Relaxed point defects in LaNdThAl6 (P-3m1)

Each is one defect in a periodic cell, named by the atoms that it adds and removes. Nearby atoms may have rearranged, and its site needn't be the most stable one. Unless it was free, the lattice is the bulk crystal's, which may come from another functional.

One interstitial H atom (Al12HLa2Nd2Th2), relaxed in r2SCAN with the lattice free:
19
Lattice="5.7167 0.0107 0.0062 2.849 -4.9601 0.0109 -0.0152 0.0222 -13.9843" pbc="T T T"
Al 0.005 -0.001 -13.969
Nd 2.859 -1.649 -13.393
Al 4.282 -4.118 -11.65
Al 5.715 -1.64 -11.655
Al 7.141 -4.114 -11.647
Th 2.856 -1.643 -9.899
Al 5.716 -3.272 -9.349
La -0.004 0.01 -8.721
Al 5.728 -4.922 -7.089
Al 1.439 -2.499 -6.985
Al 4.272 -2.458 -6.99
H 2.397 -0.124 -5.309
La 0.088 -0.049 -5.251
Al 2.881 -1.781 -4.576
Th 5.747 -3.289 -4.057
Al 2.879 -3.343 -2.277
Al 1.455 -0.853 -2.284
Al 4.309 -0.841 -2.311
Nd 5.735 -3.323 -0.559
